Relaxed structures from a DFT study of Ti(NMe2)4 adsorbed on bare Ir(111)

They can include metastable forms and reference structures, such as a clean host or a free molecule. Learned potentials proposed many of the starting structures, and made any amorphous part.

A slab (C8H24Ir64N4Ti), relaxed in r2SCAN+rVV10 with the first 32 atoms held:
101
Lattice="10.8437 0 0 -5.4218 9.3909 0 0 0 31" pbc="T T F"
Ir 0 1.565 5
Ir 2.711 1.565 5
Ir 5.422 1.565 5
Ir 8.133 1.565 5
Ir -1.355 3.913 5
Ir 1.355 3.913 5
Ir 4.066 3.913 5
Ir 6.777 3.913 5
Ir -2.711 6.261 5
Ir 0 6.261 5
Ir 2.711 6.261 5
Ir 5.422 6.261 5
Ir -4.066 8.608 5
Ir -1.355 8.608 5
Ir 1.355 8.608 5
Ir 4.066 8.608 5
Ir 1.355 0.783 7.213
Ir 4.066 0.783 7.213
Ir 6.777 0.783 7.213
Ir 9.488 0.783 7.213
Ir 0 3.13 7.213
Ir 2.711 3.13 7.213
Ir 5.422 3.13 7.213
Ir 8.133 3.13 7.213
Ir -1.355 5.478 7.213
Ir 1.355 5.478 7.213
Ir 4.066 5.478 7.213
Ir 6.777 5.478 7.213
Ir -2.711 7.826 7.213
Ir 0 7.826 7.213
Ir 2.711 7.826 7.213
Ir 5.422 7.826 7.213
Ir 1.371 2.34 9.374
Ir 4.09 2.322 9.41
Ir 6.768 2.325 9.405
Ir 9.487 2.338 9.372
Ir -2.703 4.691 9.374
Ir 0.008 4.702 9.374
Ir 2.714 4.691 9.373
Ir 5.428 4.684 9.373
Ir -4.052 7.043 9.375
Ir 4.065 7.044 9.373
Ir -1.34 7.064 9.407
Ir 1.351 7.067 9.41
Ir -5.417 9.389 9.376
Ir -2.677 9.385 9.41
Ir 2.689 9.383 9.407
Ir 0.004 9.388 9.511
Ir 0.001 1.573 11.549
Ir 2.677 1.587 11.548
Ir 8.17 1.582 11.544
Ir 4.061 3.941 11.534
Ir 6.788 3.937 11.533
Ir -2.724 6.241 11.532
Ir 0.006 6.22 11.545
Ir 2.735 6.233 11.534
Ir 5.426 6.256 11.549
Ir -4.088 8.599 11.532
Ir 4.099 8.6 11.532
Ir -1.344 3.906 11.55
Ir 1.35 3.909 11.551
Ir 5.42 1.634 11.772
Ir -1.405 8.576 11.816
Ir 1.425 8.563 11.774
N 5.424 2.018 13.887
H 6.549 3.804 13.876
H -2.741 6.466 13.929
N -1.792 8.354 13.932
N 1.748 8.381 13.887
H 3.857 8.463 13.897
H -3.901 8.473 13.963
Ti -0.022 9.377 14.041
H 2.329 0.641 14.069
H 8.5 0.638 14.117
H 3.315 2.207 14.087
H 7.516 2.348 14.117
H -0.989 6.39 14.086
H 0.858 6.46 14.085
H 4.199 3.721 14.159
H 2.61 6.47 14.166
C 6.561 2.809 14.365
C -1.862 6.96 14.386
C -3.029 8.997 14.393
C 2.997 8.974 14.373
C 4.23 2.661 14.458
C 1.706 7.027 14.46
H 6.48 2.972 15.444
H -1.982 6.909 15.473
H 3.085 8.832 15.455
H -3.11 8.947 15.484
H 4.269 2.59 15.552
H 1.659 7.098 15.554
H 7.224 1.059 16.047
N -0.026 9.373 16.028
H -1.769 8.341 16.633
C 6.493 0.628 16.725
C -0.902 8.842 17.046
H 6.128 1.438 17.378
H 1.604 9.308 17.377
H 4.154 0.25 17.712
H -0.375 8.118 17.689

A slab (C8H24Ir64N4Ti), relaxed in r2SCAN+rVV10 with the first 32 atoms held:
101
Lattice="10.8437 0 0 -5.4218 9.3909 0 0 0 31" pbc="T T F"
Ir 0 1.565 5
Ir 2.711 1.565 5
Ir 5.422 1.565 5
Ir 8.133 1.565 5
Ir -1.355 3.913 5
Ir 1.355 3.913 5
Ir 4.066 3.913 5
Ir 6.777 3.913 5
Ir -2.711 6.261 5
Ir 0 6.261 5
Ir 2.711 6.261 5
Ir 5.422 6.261 5
Ir -4.066 8.608 5
Ir -1.355 8.608 5
Ir 1.355 8.608 5
Ir 4.066 8.608 5
Ir 1.355 0.783 7.213
Ir 4.066 0.783 7.213
Ir 6.777 0.783 7.213
Ir 9.488 0.783 7.213
Ir 0 3.13 7.213
Ir 2.711 3.13 7.213
Ir 5.422 3.13 7.213
Ir 8.133 3.13 7.213
Ir -1.355 5.478 7.213
Ir 1.355 5.478 7.213
Ir 4.066 5.478 7.213
Ir 6.777 5.478 7.213
Ir -2.711 7.826 7.213
Ir 0 7.826 7.213
Ir 2.711 7.826 7.213
Ir 5.422 7.826 7.213
Ir -1.351 2.345 9.373
Ir 1.367 2.348 9.377
Ir 4.077 2.334 9.378
Ir 6.78 2.335 9.375
Ir -2.698 4.699 9.375
Ir 0.006 4.709 9.392
Ir 2.709 4.703 9.375
Ir 5.427 4.693 9.371
Ir -4.049 7.04 9.377
Ir 4.06 7.041 9.374
Ir -5.416 9.382 9.374
Ir -2.689 9.377 9.398
Ir 2.7 9.377 9.395
Ir -1.325 7.051 9.46
Ir 1.338 7.05 9.462
Ir 0.006 9.359 9.461
Ir 0.003 1.563 11.55
Ir 2.699 1.587 11.533
Ir 5.427 1.601 11.548
Ir 8.15 1.583 11.531
Ir -1.362 3.895 11.529
Ir 1.369 3.893 11.532
Ir 4.082 3.917 11.548
Ir 6.772 3.917 11.55
Ir -2.738 6.242 11.548
Ir 5.426 6.248 11.548
Ir -4.092 8.607 11.533
Ir 4.097 8.608 11.534
Ir 2.749 6.24 11.552
Ir 0.006 6.211 11.829
Ir -1.411 8.641 11.793
Ir 1.416 8.635 11.782
H 2.703 1.313 13.905
H 8.154 1.308 13.883
H -1.163 3.989 13.932
N 0.003 5.752 13.944
N -1.741 8.832 13.901
N 1.75 8.829 13.897
H 1.165 3.986 13.962
H 4.449 1.415 14.133
H 6.41 1.414 14.127
H -2.101 5.469 14.097
H 2.106 5.467 14.092
H -2.959 7.101 14.103
H 2.966 7.097 14.097
Ti 0.004 7.793 14.069
H -3.83 8.622 14.163
H 3.839 8.617 14.156
C 3.571 0.822 14.386
C 7.288 0.82 14.373
C -1.171 4.994 14.394
C 1.177 4.999 14.404
C -2.898 8.122 14.469
C 2.907 8.118 14.463
H 3.4 0.827 15.467
H 7.472 0.831 15.452
H -1.154 4.86 15.48
H 1.165 4.89 15.493
H -2.824 8.127 15.564
H 2.834 8.123 15.558
H 5.445 0.517 16.069
N 0.003 7.787 16.052
H -0.025 5.76 16.651
C 0.015 9.06 16.748
C -0.016 6.76 17.068
H 0.9 9.15 17.4
H -0.867 9.166 17.401
H 0.863 6.837 17.728
H -0.903 6.857 17.716

The free adsorbate (C8H24N4Ti), relaxed in r2SCAN+rVV10:
37
C8H24N4Ti
Ti 0.005 -0.002 0.002
C 1.01 -0.368 2.849
N -0.048 -0.075 1.914
C -1.329 0.094 2.566
H 1.134 0.441 3.584
H 0.807 -1.29 3.416
H 1.958 -0.5 2.325
H -1.617 -0.801 3.138
H -2.115 0.287 1.83
H -1.316 0.94 3.271
C 0.24 2.152 -1.919
N -0.148 1.818 -0.566
C -0.536 2.98 0.197
H 1.08 2.863 -1.939
H 0.547 1.256 -2.465
H -0.59 2.614 -2.475
H 0.281 3.715 0.261
H -0.811 2.695 1.214
H -1.396 3.493 -0.259
C 1.9 -1.977 -1.343
N 1.649 -0.755 -0.621
C 2.846 0.037 -0.435
H 0.976 -2.54 -1.472
H 2.622 -2.618 -0.815
H 2.318 -1.779 -2.342
H 2.615 0.971 0.088
H 3.601 -0.5 0.159
H 3.313 0.301 -1.397
C -2.423 -0.615 -1.734
N -1.452 -0.993 -0.738
C -1.709 -2.304 -0.183
H -3.444 -0.599 -1.32
H -2.202 0.38 -2.122
H -2.431 -1.319 -2.579
H -1.661 -3.088 -0.954
H -0.97 -2.55 0.586
H -2.705 -2.363 0.281

A slab (C8H24Ir64N4Ti), relaxed in rev-vdW-DF2 with the first 32 atoms held:
101
Lattice="10.9141 0 0 -5.4571 9.4519 0 0 0 31.2015" pbc="T T F"
Ir 0 1.575 5.032
Ir 2.729 1.575 5.032
Ir 5.457 1.575 5.032
Ir 8.186 1.575 5.032
Ir -1.364 3.938 5.032
Ir 1.364 3.938 5.032
Ir 4.092 3.938 5.032
Ir 6.821 3.938 5.032
Ir -2.729 6.302 5.032
Ir 0 6.302 5.032
Ir 2.729 6.302 5.032
Ir 5.457 6.302 5.032
Ir -4.092 8.664 5.032
Ir -1.364 8.664 5.032
Ir 1.364 8.664 5.032
Ir 4.092 8.664 5.032
Ir 1.364 0.788 7.26
Ir 4.092 0.788 7.26
Ir 6.821 0.788 7.26
Ir 9.55 0.788 7.26
Ir 0 3.15 7.26
Ir 2.729 3.15 7.26
Ir 5.457 3.15 7.26
Ir 8.186 3.15 7.26
Ir -1.364 5.514 7.26
Ir 1.364 5.514 7.26
Ir 4.092 5.514 7.26
Ir 6.821 5.514 7.26
Ir -2.729 7.877 7.26
Ir 0 7.877 7.26
Ir 2.729 7.877 7.26
Ir 5.457 7.877 7.26
Ir 1.378 2.356 9.436
Ir 9.548 2.354 9.435
Ir -2.721 4.722 9.435
Ir 0.006 4.732 9.436
Ir 2.73 4.723 9.434
Ir 5.462 4.716 9.433
Ir -4.081 7.089 9.434
Ir 4.09 7.09 9.433
Ir -5.454 9.451 9.435
Ir 4.115 2.339 9.472
Ir 6.809 2.341 9.468
Ir -1.351 7.112 9.47
Ir 1.359 7.115 9.472
Ir -2.696 9.446 9.472
Ir 2.704 9.444 9.47
Ir 0.003 9.451 9.576
Ir -0.001 1.584 11.625
Ir 2.694 1.597 11.624
Ir 8.22 1.592 11.62
Ir -1.355 3.932 11.626
Ir 1.358 3.935 11.627
Ir 4.085 3.968 11.608
Ir 6.831 3.964 11.606
Ir -2.745 6.282 11.605
Ir 0.004 6.263 11.62
Ir 2.752 6.274 11.608
Ir 5.46 6.298 11.624
Ir -4.117 8.655 11.605
Ir 4.125 8.656 11.606
Ir 5.453 1.645 11.85
Ir -1.414 8.633 11.893
Ir 1.432 8.62 11.853
N 5.449 2.03 13.979
H 6.588 3.819 13.965
H -2.749 6.507 14.004
N -1.804 8.409 14.026
N 1.752 8.434 13.981
H -3.924 8.536 14.035
H 3.871 8.529 13.989
Ti -0.026 9.439 14.134
H 2.355 0.649 14.17
H 8.532 0.648 14.212
H 3.329 2.219 14.17
H 7.552 2.349 14.213
H 4.22 3.743 14.248
H -0.986 6.44 14.181
H 0.86 6.502 14.173
H 2.625 6.515 14.254
C 4.25 2.675 14.548
C 6.593 2.819 14.461
C -1.872 7.009 14.476
C 3.002 9.037 14.471
C -3.046 9.054 14.484
C 1.714 7.074 14.552
H 6.51 2.986 15.548
H -2.004 6.951 15.57
H 3.092 8.893 15.561
H -3.143 8.99 15.582
H 4.283 2.604 15.651
H 1.667 7.14 15.655
N -0.021 9.442 16.133
H 7.273 1.074 16.176
H -1.775 8.394 16.72
C 6.528 0.637 16.847
C -0.913 8.91 17.144
H 6.151 1.45 17.503
H 1.598 9.371 17.51
H 4.159 0.265 17.803
H -0.387 8.19 17.807

A slab (C8H24Ir64N4Ti), relaxed in vdW-DF2 with the first 32 atoms held:
101
Lattice="11.2731 0 0 -5.6365 9.7628 0 0 0 32.2276" pbc="T T F"
Ir 0 1.627 5.198
Ir 2.818 1.627 5.198
Ir 5.637 1.627 5.198
Ir 8.455 1.627 5.198
Ir -1.409 4.068 5.198
Ir 1.409 4.068 5.198
Ir 4.227 4.068 5.198
Ir 7.045 4.068 5.198
Ir -2.818 6.509 5.198
Ir 0 6.509 5.198
Ir 2.818 6.509 5.198
Ir 5.637 6.509 5.198
Ir -4.227 8.949 5.198
Ir -1.409 8.949 5.198
Ir 1.409 8.949 5.198
Ir 4.227 8.949 5.198
Ir 1.409 0.814 7.499
Ir 4.227 0.814 7.499
Ir 7.045 0.814 7.499
Ir 9.864 0.814 7.499
Ir 0 3.254 7.499
Ir 2.818 3.254 7.499
Ir 5.637 3.254 7.499
Ir 8.455 3.254 7.499
Ir -1.409 5.695 7.499
Ir 1.409 5.695 7.499
Ir 4.227 5.695 7.499
Ir 7.045 5.695 7.499
Ir -2.818 8.136 7.499
Ir 0 8.136 7.499
Ir 2.818 8.136 7.499
Ir 5.637 8.136 7.499
Ir 0.001 0 9.739
Ir 1.422 2.433 9.739
Ir 9.855 2.43 9.738
Ir -2.812 4.878 9.737
Ir 0.004 4.893 9.739
Ir 2.818 4.88 9.739
Ir 5.639 4.868 9.734
Ir -4.213 7.326 9.735
Ir 4.218 7.327 9.734
Ir 4.25 2.409 9.783
Ir 7.027 2.41 9.779
Ir -1.393 7.352 9.778
Ir 1.395 7.357 9.784
Ir -2.782 9.76 9.779
Ir 2.78 9.755 9.784
Ir -0.004 9.76 9.936
Ir -0.003 1.638 12.004
Ir 8.494 1.649 11.998
Ir 2.774 1.653 11.999
Ir -1.401 4.062 12.005
Ir 1.399 4.065 12.006
Ir 4.22 4.103 11.981
Ir 7.056 4.101 11.977
Ir -2.839 6.492 11.977
Ir 0 6.463 11.996
Ir 2.845 6.479 11.982
Ir 5.64 6.506 12
Ir -4.252 8.937 11.976
Ir 4.265 8.939 11.977
Ir 5.63 1.702 12.296
Ir 1.48 8.899 12.301
Ir -1.454 8.922 12.371
N 5.623 2.062 14.51
N 1.775 8.712 14.514
H 6.789 3.847 14.563
H -2.798 6.795 14.637
N -1.847 8.705 14.575
H 3.903 8.811 14.572
H -3.976 8.852 14.644
H 2.488 0.64 14.708
H 3.497 2.271 14.711
H -1.042 6.724 14.723
H 0.875 6.775 14.709
Ti -0.031 9.745 14.687
H 8.749 0.61 14.763
H 7.733 2.372 14.754
H 4.389 3.781 14.813
H 2.629 6.776 14.813
C 6.791 2.846 15.016
C 3.042 9.32 15.024
C -3.1 9.375 15.048
C 4.409 2.72 15.09
C -1.908 7.288 15.051
C 1.724 7.331 15.091
H 6.718 2.965 16.101
H -1.973 7.249 16.142
H 3.105 9.195 16.108
H -3.161 9.352 16.14
H 4.437 2.631 16.183
H 1.661 7.398 16.184
N -0.012 9.757 16.721
H 7.481 1.059 16.794
H -1.791 8.739 17.318
C 6.736 0.631 17.456
C -0.928 9.231 17.744
H 6.366 1.437 18.109
H 1.61 9.666 18.107
H 4.343 0.277 18.398
H -0.416 8.504 18.395
